Relaxed structures from a DFT study of Mg on Si's site at the 30° Shockley partial in Si (Fd-3m)

They can include metastable forms and reference structures, such as a clean host or a free molecule. Learned potentials proposed many of the starting structures, and made any amorphous part.

The defect in the dipole's cell (MgSi575, net moment 2 μB), relaxed in r2SCAN:
576
Lattice="20.5541 -18.8822 0.9265 19.5229 18.8822 -0.7957 0 0 15.3992" pbc="T T T"
Si 11.992 9.031 -0.315
Si 27.569 9.82 -0.262
Si 25.385 6.667 -0.167
Si 25.363 9.016 -0.181
Si 14.232 9.812 -0.202
Si 14.256 12.181 -0.183
Si 16.55 3.533 -0.08
Si 23.23 3.529 -0.06
Si 16.5 5.889 -0.148
Si 23.174 5.881 -0.119
Si 18.725 6.668 -0.119
Si 18.707 9.024 -0.137
Si 20.93 9.806 -0.132
Si 20.939 12.163 -0.106
Si 23.159 12.948 -0.132
Si 16.499 12.955 -0.118
Si 23.194 15.305 -0.068
Si 21.021 2.74 -0.038
Si 16.556 15.316 -0.047
Si 18.8 16.107 -0.021
Si 12.379 -0.411 0.143
Si 18.913 -0.397 0.089
Si 14.549 0.389 0.072
Si 21.118 0.387 0.075
Si 12.422 -2.779 0.267
Si 25.765 -2.741 0.264
Si 28.087 -6.66 0.409
Si 10.288 -6.037 0.434
Si 10.284 -3.728 0.436
Si 30.323 -5.834 0.51
Si 30.337 -3.441 0.451
Si 8.049 -6.729 0.556
Si 5.878 -2.772 0.67
Si 32.623 -2.728 0.788
Si 5.954 -0.391 0.846
Si 3.79 0.41 0.936
Si 32.982 -0.407 1.081
Si 39.545 -0.406 1.068
Si 37.349 0.399 1.115
Si 4.066 2.764 1.159
Si 6.334 3.53 1.242
Si 6.378 5.894 1.319
Si 33.14 3.639 1.396
Si 30.944 2.953 1.549
Si 33.156 5.973 1.465
Si 8.626 6.648 1.52
Si 28.706 6.704 1.613
Si 28.69 9.046 1.635
Si 10.874 9.843 1.583
Si 9.187 -0.625 1.717
Si 10.951 2.694 1.681
Si 13.136 5.88 1.683
Si 26.509 5.888 1.746
Si 15.356 9.032 1.737
Si 13.174 3.517 1.765
Si 26.556 3.533 1.808
Si 19.843 5.88 1.815
Si 15.367 6.669 1.761
Si 22.061 6.663 1.806
Si 22.038 9.016 1.789
Si 17.589 9.81 1.783
Si 24.254 9.797 1.752
Si 24.254 12.147 1.774
Si 17.606 12.17 1.809
Si 19.836 12.953 1.827
Si 17.68 2.744 1.868
Si 24.354 2.743 1.865
Si 19.898 3.526 1.875
Si 19.887 15.311 1.896
Si 22.113 16.106 1.88
Si 15.596 -0.4 2.045
Si 22.274 -0.4 1.989
Si 28.705 -0.445 2.039
Si 11.246 0.368 2.038
Si 17.8 0.391 2.01
Si 24.48 0.39 1.963
Si 17.964 -16.114 2.085
Si 20.191 -15.32 2.072
Si 20.24 -12.963 2.146
Si 20.18 -3.533 2.118
Si 15.725 -2.754 2.131
Si 22.398 -2.752 2.127
Si 22.469 -12.18 2.165
Si 15.84 -12.14 2.193
Si 15.83 -9.795 2.225
Si 22.484 -9.821 2.197
Si 18.045 -9.018 2.19
Si 24.716 -9.045 2.246
Si 18.018 -6.667 2.18
Si 24.702 -6.684 2.227
Si 13.57 -5.907 2.242
Si 20.235 -5.887 2.172
Si 13.527 -3.554 2.193
Si 26.894 -3.539 2.229
Si 11.388 -9.07 2.345
Si 26.933 -5.902 2.309
Si 9.17 -2.885 2.327
Si 29.128 -2.736 2.321
Si 29.2 -9.852 2.405
Si 11.375 -6.73 2.369
Si 31.444 -6.656 2.47
Si 6.942 -5.956 2.498
Si 6.962 -3.618 2.544
Mg 31.032 0.558 2.483
Si 33.691 -5.897 2.656
Si 33.737 -3.527 2.728
Si 7.258 0.366 2.694
Si 36.005 -2.771 2.812
Si 2.721 -0.407 2.854
Si 0.532 0.4 2.903
Si 36.24 -0.414 3.027
Si 34.052 0.395 3.084
Si 7.479 2.706 3.149
Si 34.182 2.773 3.286
Si 32.03 6.704 3.414
Si 9.749 3.433 3.537
Si 29.827 3.647 3.52
Si 9.753 5.825 3.479
Si 29.8 5.977 3.537
Si 11.992 9.031 3.535
Si 11.988 6.65 3.58
Si 14.229 9.818 3.648
Si 27.582 9.81 3.582
Si 14.319 2.736 3.731
Si 27.668 2.748 3.731
Si 16.495 5.884 3.702
Si 23.183 5.88 3.728
Si 18.721 6.665 3.73
Si 25.395 6.669 3.677
Si 18.706 9.023 3.711
Si 25.369 9.02 3.666
Si 20.931 9.807 3.716
Si 14.249 12.19 3.669
Si 20.945 12.164 3.74
Si 23.168 12.95 3.715
Si 16.493 12.957 3.735
Si 21.027 2.741 3.809
Si 16.544 3.526 3.771
Si 23.236 3.526 3.786
Si 16.548 15.316 3.81
Si 23.216 15.308 3.776
Si 18.788 16.107 3.834
Si 18.954 -0.396 3.926
Si 21.158 0.387 3.91
Si 27.671 0.382 3.938
Si 21.277 -16.115 3.989
Si 16.875 -15.316 4.032
Si 23.519 -15.321 4.017
Si 19.056 -2.75 4.032
Si 12.227 -0.429 4.048
Si 25.494 -0.399 3.953
Si 14.439 0.386 3.952
Si 16.915 -12.957 4.104
Si 23.576 -12.963 4.093
Si 19.136 -12.174 4.081
Si 19.144 -9.816 4.112
Si 21.367 -9.035 4.119
Si 21.347 -6.679 4.106
Si 16.902 -5.893 4.106
Si 23.572 -5.902 4.138
Si 16.848 -3.54 4.055
Si 23.523 -3.545 4.075
Si 12.416 -2.775 4.123
Si 25.741 -2.748 4.119
Si 25.818 -12.189 4.161
Si 12.507 -9.843 4.24
Si 25.841 -9.822 4.185
Si 14.712 -9.033 4.161
Si 14.691 -6.683 4.155
Si 28.082 -9.043 4.304
Si 28.086 -6.665 4.261
Si 10.245 -5.917 4.29
Si 10.226 -3.556 4.298
Si 30.329 -3.455 4.312
Si 8.046 -6.726 4.405
Si 30.324 -5.843 4.361
Si 5.919 -2.792 4.51
Si 6.135 -0.43 4.632
Si 32.612 -2.73 4.653
Si 3.928 0.392 4.739
Si 39.486 -0.406 4.937
Si 32.931 -0.395 5.028
Si 37.289 0.4 5
Si 4.085 2.755 4.998
Si 30.845 0.574 5.114
Si 6.348 3.52 5.075
Si 33.124 3.6 5.25
Si 6.386 5.888 5.16
Si 33.135 5.94 5.319
Si 30.919 2.862 5.423
Si 8.632 6.645 5.365
Si 10.875 9.842 5.433
Si 10.924 2.68 5.546
Si 13.127 5.87 5.535
Si 28.701 6.709 5.494
Si 28.69 9.049 5.496
Si 13.16 3.502 5.618
Si 26.548 3.54 5.649
Si 26.502 5.893 5.6
Si 15.361 6.662 5.609
Si 15.355 9.026 5.582
Si 22.038 9.015 5.636
Si 17.589 9.806 5.631
Si 24.254 9.795 5.6
Si 24.251 12.144 5.627
Si 17.685 2.745 5.713
Si 24.346 2.742 5.721
Si 19.901 3.526 5.722
Si 19.846 5.881 5.661
Si 22.063 6.662 5.651
Si 17.61 12.165 5.654
Si 19.841 12.952 5.671
Si 19.897 15.31 5.737
Si 22.124 16.107 5.719
Si 15.631 -0.401 5.85
Si 28.883 -0.403 5.833
Si 17.826 0.392 5.831
Si 17.95 -16.115 5.944
Si 20.18 -15.319 5.927
Si 22.226 -0.405 5.876
Si 24.415 0.389 5.867
Si 20.234 -12.962 5.999
Si 15.821 -12.16 6.045
Si 22.464 -12.177 6.018
Si 22.483 -9.818 6.048
Si 18.036 -9.028 6.042
Si 18.011 -6.675 6.034
Si 20.227 -5.893 6.026
Si 13.533 -3.557 6.041
Si 20.172 -3.539 5.971
Si 15.73 -2.755 5.972
Si 22.387 -2.757 5.981
Si 11.092 0.348 5.988
Si 15.82 -9.81 6.077
Si 24.716 -9.041 6.098
Si 24.705 -6.68 6.078
Si 13.575 -5.91 6.084
Si 26.897 -3.531 6.08
Si 11.388 -9.071 6.169
Si 11.379 -6.734 6.169
Si 26.936 -5.894 6.157
Si 29.129 -2.726 6.173
Si 29.201 -9.854 6.255
Si 31.444 -6.657 6.324
Si 9.145 -2.875 6.303
Si 6.937 -5.96 6.351
Si 6.944 -3.623 6.421
Si 33.69 -5.892 6.514
Si 33.73 -3.52 6.593
Si 2.777 -0.405 6.646
Si 7.098 0.395 6.644
Si 35.997 -2.764 6.67
Si 0.583 0.399 6.705
Si 36.177 -0.403 6.924
Si 9.145 -0.622 6.958
Si 33.973 0.415 7.015
Si 7.451 2.724 7.018
Si 34.164 2.778 7.156
Si 9.747 5.83 7.332
Si 32.025 6.716 7.267
Si 9.735 3.442 7.393
Si 29.833 3.58 7.4
Si 29.817 5.93 7.398
Si 11.985 6.649 7.431
Si 11.993 9.029 7.384
Si 27.568 9.82 7.429
Si 16.5 5.888 7.549
Si 25.384 6.669 7.529
Si 25.363 9.018 7.516
Si 14.233 9.811 7.495
Si 14.259 12.179 7.512
Si 14.332 2.736 7.577
Si 27.653 2.763 7.58
Si 16.551 3.532 7.618
Si 23.227 3.53 7.638
Si 23.173 5.882 7.58
Si 18.726 6.667 7.579
Si 18.708 9.023 7.56
Si 20.931 9.806 7.565
Si 20.94 12.162 7.59
Si 23.16 12.948 7.565
Si 16.503 12.953 7.58
Si 16.564 15.311 7.649
Si 23.197 15.304 7.629
Si 27.777 0.411 7.73
Si 21.019 2.74 7.661
Si 18.806 16.105 7.677
Si 21.289 -16.116 7.83
Si 12.38 -0.411 7.841
Si 18.906 -0.398 7.792
Si 25.583 -0.401 7.778
Si 14.552 0.389 7.771
Si 21.107 0.387 7.78
Si 16.863 -15.317 7.891
Si 23.53 -15.324 7.856
Si 23.581 -12.965 7.936
Si 19.131 -12.175 7.932
Si 16.839 -3.538 7.907
Si 23.522 -3.541 7.925
Si 19.046 -2.751 7.885
Si 16.909 -12.96 7.957
Si 25.824 -12.195 8.005
Si 19.143 -9.818 7.963
Si 25.844 -9.827 8.033
Si 14.706 -9.033 8.012
Si 21.367 -9.035 7.97
Si 14.681 -6.683 8.007
Si 21.35 -6.678 7.956
Si 16.891 -5.892 7.958
Si 23.575 -5.898 7.987
Si 12.422 -2.779 7.965
Si 25.745 -2.752 7.97
Si 12.493 -9.82 8.091
Si 28.084 -6.664 8.111
Si 10.288 -6.036 8.132
Si 10.284 -3.728 8.134
Si 28.082 -9.044 8.152
Si 8.049 -6.729 8.25
Si 30.321 -5.843 8.214
Si 30.326 -3.455 8.165
Si 5.879 -2.772 8.365
Si 32.597 -2.714 8.518
Si 5.958 -0.391 8.538
Si 3.796 0.41 8.627
Si 39.568 -0.41 8.758
Si 37.382 0.397 8.805
Si 32.815 -0.369 8.945
Si 4.068 2.764 8.856
Si 6.335 3.53 8.94
Si 6.379 5.894 9.018
Si 33.116 3.608 9.12
Si 33.133 5.947 9.17
Si 8.627 6.647 9.219
Si 30.906 2.878 9.348
Si 28.691 6.734 9.316
Si 28.683 9.068 9.334
Si 10.877 9.838 9.282
Si 9.186 -0.625 9.414
Si 10.951 2.694 9.381
Si 13.137 5.879 9.382
Si 26.501 5.9 9.447
Si 15.359 9.028 9.432
Si 13.174 3.516 9.464
Si 26.543 3.546 9.505
Si 19.842 5.882 9.514
Si 15.368 6.667 9.458
Si 22.059 6.665 9.505
Si 22.037 9.017 9.488
Si 17.591 9.807 9.482
Si 24.254 9.799 9.45
Si 24.254 12.148 9.473
Si 17.61 12.166 9.506
Si 19.84 12.951 9.525
Si 17.679 2.745 9.567
Si 24.345 2.746 9.567
Si 19.897 3.527 9.575
Si 19.893 15.307 9.593
Si 22.119 16.105 9.578
Si 15.594 -0.399 9.747
Si 22.254 -0.402 9.702
Si 28.823 -0.38 9.696
Si 11.246 0.367 9.737
Si 17.797 0.392 9.714
Si 24.452 0.391 9.681
Si 17.971 -16.116 9.784
Si 20.195 -15.318 9.77
Si 20.242 -12.962 9.845
Si 20.174 -3.537 9.82
Si 15.724 -2.753 9.83
Si 22.39 -2.755 9.83
Si 15.821 -12.157 9.897
Si 22.471 -12.178 9.865
Si 15.821 -9.808 9.926
Si 22.486 -9.819 9.896
Si 18.037 -9.026 9.89
Si 24.718 -9.041 9.946
Si 18.013 -6.674 9.88
Si 24.706 -6.68 9.928
Si 13.57 -5.904 9.941
Si 20.23 -5.891 9.873
Si 13.527 -3.552 9.892
Si 26.898 -3.529 9.932
Si 11.387 -9.063 10.045
Si 26.937 -5.892 10.008
Si 9.17 -2.884 10.025
Si 29.123 -2.709 10.02
Si 30.891 0.617 9.961
Si 29.201 -9.853 10.105
Si 11.375 -6.726 10.069
Si 31.451 -6.662 10.169
Si 6.941 -5.954 10.193
Si 6.961 -3.616 10.241
Si 33.701 -5.906 10.354
Si 33.749 -3.541 10.421
Si 7.256 0.365 10.393
Si 36.018 -2.774 10.506
Si 2.74 -0.409 10.547
Si 0.559 0.4 10.591
Si 36.301 -0.418 10.714
Si 34.134 0.384 10.783
Si 7.479 2.705 10.849
Si 34.205 2.764 10.99
Si 32.029 6.719 11.116
Si 9.748 3.432 11.237
Si 29.796 3.722 11.238
Si 9.754 5.824 11.178
Si 29.788 6.032 11.241
Si 11.993 9.028 11.235
Si 11.989 6.648 11.28
Si 14.233 9.809 11.345
Si 27.575 9.827 11.281
Si 14.318 2.737 11.431
Si 27.658 2.772 11.429
Si 16.495 5.885 11.402
Si 23.179 5.885 11.429
Si 18.721 6.666 11.431
Si 25.389 6.676 11.379
Si 18.707 9.023 11.411
Si 25.366 9.026 11.367
Si 20.931 9.807 11.416
Si 14.258 12.176 11.362
Si 20.946 12.164 11.441
Si 23.168 12.95 11.415
Si 16.499 12.951 11.433
Si 21.024 2.743 11.511
Si 16.544 3.527 11.472
Si 23.231 3.531 11.488
Si 16.556 15.31 11.504
Si 23.217 15.308 11.477
Si 18.796 16.105 11.529
Si 18.949 -0.395 11.632
Si 25.527 -0.397 11.641
Si 21.151 0.39 11.62
Si 27.703 0.406 11.592
Si 21.286 -16.114 11.685
Si 16.889 -15.313 11.731
Si 23.525 -15.32 11.715
Si 19.054 -2.749 11.734
Si 12.225 -0.428 11.748
Si 14.436 0.387 11.653
Si 16.92 -12.956 11.802
Si 23.58 -12.961 11.792
Si 19.139 -12.17 11.779
Si 19.146 -9.814 11.811
Si 21.37 -9.032 11.818
Si 21.35 -6.676 11.806
Si 16.902 -5.891 11.806
Si 23.575 -5.897 11.837
Si 16.847 -3.539 11.755
Si 23.524 -3.541 11.776
Si 12.415 -2.773 11.823
Si 25.745 -2.745 11.821
Si 25.821 -12.187 11.86
Si 12.509 -9.832 11.94
Si 25.845 -9.819 11.884
Si 14.713 -9.027 11.86
Si 14.692 -6.678 11.854
Si 28.085 -9.04 12.002
Si 28.093 -6.66 11.958
Si 10.244 -5.913 11.99
Si 10.225 -3.552 11.998
Si 30.347 -3.453 11.999
Si 8.042 -6.714 12.104
Si 30.332 -5.841 12.055
Si 5.92 -2.793 12.211
Si 32.637 -2.736 12.341
Si 6.135 -0.431 12.335
Si 3.928 0.391 12.442
Si 30.951 0.615 12.429
Si 39.533 -0.41 12.627
Si 33.012 -0.404 12.683
Si 37.356 0.401 12.671
Si 4.086 2.755 12.698
Si 6.348 3.519 12.775
Si 33.144 3.616 12.938
Si 6.386 5.888 12.859
Si 33.145 5.953 13.014
Si 30.942 2.874 13.063
Si 8.632 6.645 13.065
Si 10.875 9.841 13.132
Si 10.923 2.68 13.246
Si 13.127 5.87 13.236
Si 28.688 6.745 13.191
Si 28.683 9.076 13.196
Si 13.159 3.502 13.319
Si 26.5 5.901 13.3
Si 15.361 6.662 13.311
Si 15.355 9.026 13.285
Si 22.037 9.016 13.338
Si 17.589 9.806 13.333
Si 24.253 9.796 13.303
Si 24.25 12.145 13.33
Si 29.011 -0.351 13.437
Si 17.684 2.746 13.415
Si 24.345 2.747 13.42
Si 19.9 3.528 13.424
Si 26.544 3.547 13.353
Si 19.844 5.882 13.363
Si 22.061 6.664 13.353
Si 17.61 12.166 13.357
Si 19.841 12.952 13.374
Si 19.895 15.31 13.439
Si 22.124 16.107 13.421
Si 17.823 0.394 13.534
Si 17.972 -16.112 13.636
Si 20.195 -15.314 13.623
Si 15.628 -0.4 13.551
Si 22.25 -0.4 13.573
Si 24.448 0.394 13.56
Si 20.243 -12.957 13.696
Si 15.831 -12.151 13.741
Si 22.471 -12.171 13.716
Si 22.49 -9.811 13.746
Si 18.04 -9.023 13.741
Si 18.014 -6.67 13.733
Si 20.231 -5.889 13.725
Si 13.533 -3.554 13.741
Si 20.175 -3.535 13.671
Si 15.73 -2.753 13.672
Si 22.391 -2.753 13.681
Si 11.09 0.348 13.688
Si 15.825 -9.803 13.775
Si 24.723 -9.032 13.797
Si 24.717 -6.669 13.776
Si 13.575 -5.906 13.783
Si 26.922 -3.509 13.775
Si 29.16 -2.688 13.849
Si 11.388 -9.064 13.868
Si 11.379 -6.728 13.869
Si 26.951 -5.878 13.853
Si 29.202 -9.854 13.953
Si 31.445 -6.658 14.021
Si 9.144 -2.874 14.005
Si 6.935 -5.958 14.056
Si 6.943 -3.622 14.125
Si 33.696 -5.911 14.205
Si 33.745 -3.548 14.273
Si 7.095 0.394 14.348
Si 36.006 -2.767 14.359
Si 2.777 -0.405 14.354
Si 0.582 0.399 14.416
Si 36.245 -0.406 14.571
Si 34.071 0.43 14.631
Si 9.143 -0.622 14.661
Si 7.45 2.724 14.72
Si 34.191 2.794 14.84
Si 29.841 3.59 15.039
Si 9.746 5.83 15.033
Si 32.033 6.72 14.96
Si 9.733 3.442 15.093
Si 29.821 5.939 15.064
Si 11.984 6.651 15.131
Si 14.331 2.737 15.278
Si 27.668 2.77 15.272
Si 27.885 0.426 15.389
Si 21.291 -16.115 15.532
Si 25.654 -0.387 15.46
Si 16.884 -15.307 15.579
Si 23.531 -15.324 15.557
Si 23.582 -12.964 15.636
Si 19.141 -12.167 15.629
Si 16.84 -3.536 15.607
Si 23.536 -3.531 15.621
Si 19.049 -2.75 15.584
Si 16.922 -12.95 15.652
Si 25.825 -12.194 15.705
Si 19.15 -9.811 15.661
Si 25.845 -9.824 15.731
Si 14.709 -9.03 15.71
Si 21.374 -9.028 15.668
Si 14.683 -6.68 15.706
Si 21.357 -6.671 15.655
Si 16.894 -5.889 15.657
Si 23.584 -5.89 15.684
Si 12.496 -9.816 15.788
Si 28.084 -9.041 15.851
